Relaxed structures: R-3m Ge4As2Te7(0001) on Fm-3m Rb2TeCl6(111)

3 cells of Ge4As2Te7(0001) on 1 of Rb2TeCl6(111), with [1-100] along [10-1]; the film is strained by +0.0% and +0.0% in the plane and +0.2% along its normal. The learned potential PET-MAD placed the film on the substrate, for up to three pairs of terminations. DFT then relaxed up to 6 Å on each side of the interface, with the rest of the substrate held and the rest of the film rigid, and the same atoms of each slab alone.

The interface (6 As, 24 Cl, 12 Ge, 8 Rb and 25 Te atoms), relaxed in r2SCAN+rVV10:
75
Lattice="7.1728 0 0 -3.5864 6.2118 0 0 0 57.6" pbc="T T F"
Cl 1.83 1.064 6.542
Cl 5.35 1.055 6.547
Cl 3.591 4.108 6.532
Rb 0.004 4.142 6.812
Te 0.007 0.001 7.951
Cl 0.004 2.054 9.483
Rb 3.587 2.071 9.526
Cl -1.8 5.184 9.483
Cl 1.812 5.183 9.481
Rb 0 0 12.426
Cl -1.79 3.108 12.424
Cl 1.79 3.108 12.424
Cl 0 6.208 12.424
Te 3.586 2.071 13.89
Cl 1.79 1.033 15.357
Cl 5.383 1.033 15.357
Rb 0 4.141 15.354
Cl 3.586 4.145 15.357
Cl 0 2.067 18.28
Rb 3.586 2.071 18.283
Cl -1.796 5.178 18.28
Cl 1.796 5.178 18.28
Te 0 4.141 19.747
Rb 0 0 21.211
Cl 3.586 0.004 21.214
Cl 1.796 3.104 21.214
Cl 5.376 3.104 21.214
Cl 1.771 1.021 24.132
Cl 5.391 1.02 24.145
Rb -0.003 4.133 24.126
Cl 3.579 4.151 24.126
Te 3.586 6.197 25.666
Rb 3.578 2.064 26.753
Cl 0.005 2.079 27.098
Cl -1.754 5.134 27.066
Cl 1.767 5.137 27.082
Te 0.046 4.054 30.418
Te 3.63 6.122 30.426
Te 3.633 1.979 30.46
As 1.196 1.987 31.947
As -2.341 4.095 31.947
As 1.252 6.101 31.943
Te 6.026 1.979 33.8
Te 2.437 4.052 33.798
Te -1.152 6.118 33.798
Ge 3.626 1.985 35.488
Ge 0.04 4.056 35.488
Ge 3.626 6.126 35.488
Te 1.237 1.975 37.282
Te 4.824 4.045 37.282
Te 1.237 6.116 37.282
Ge 6.014 1.981 39.003
Ge 2.428 4.051 39.003
Ge -1.159 6.122 39.003
Te 3.629 1.975 40.76
Te 0.043 4.046 40.76
Te 3.629 6.117 40.76
Ge 1.228 1.979 42.53
Ge 4.814 4.049 42.53
Ge 1.228 6.12 42.53
Te 6.019 1.977 44.241
Te 2.432 4.047 44.241
Te -1.154 6.118 44.241
Ge 3.615 1.977 46.047
Ge 0.029 4.048 46.047
Ge 3.615 6.118 46.047
Te 1.24 1.979 47.708
Te 4.826 4.049 47.708
Te 1.24 6.12 47.708
As 6 1.974 49.547
As 2.414 4.045 49.547
As -1.172 6.115 49.547
Te 3.629 1.977 51.08
Te 0.043 4.047 51.08
Te 3.629 6.118 51.08

The strained slab of R-3m Ge4As2Te7(0001) alone (6 As, 12 Ge and 21 Te atoms), relaxed in r2SCAN+rVV10:
39
Lattice="7.1728 0 0 -3.5864 6.2118 0 0 0 34.56" pbc="T T F"
Te 3.64 1.971 6.957
Te 0.053 4.041 6.957
Te 3.64 6.112 6.956
As 1.236 1.982 8.47
As 4.823 4.053 8.47
As 1.237 6.123 8.47
Te 6.03 1.969 10.322
Te 2.443 4.04 10.322
Te -1.143 6.11 10.322
Ge 3.631 1.978 12.005
Ge 0.045 4.048 12.005
Ge 3.631 6.119 12.005
Te 1.242 1.967 13.798
Te 4.829 4.037 13.798
Te 1.242 6.108 13.798
Ge 6.019 1.973 15.519
Ge 2.433 4.044 15.519
Ge -1.154 6.114 15.519
Te 3.634 1.968 17.276
Te 0.048 4.038 17.276
Te 3.634 6.109 17.276
Ge 1.233 1.971 19.046
Ge 4.819 4.042 19.046
Ge 1.233 6.112 19.046
Te 6.024 1.969 20.757
Te 2.437 4.04 20.757
Te -1.149 6.11 20.757
Ge 3.62 1.969 22.563
Ge 0.034 4.04 22.563
Ge 3.62 6.111 22.563
Te 1.245 1.971 24.224
Te 4.831 4.042 24.224
Te 1.245 6.112 24.224
As 6.005 1.966 26.063
As 2.419 4.037 26.063
As -1.167 6.108 26.063
Te 3.634 1.969 27.596
Te 0.048 4.04 27.596
Te 3.634 6.11 27.596
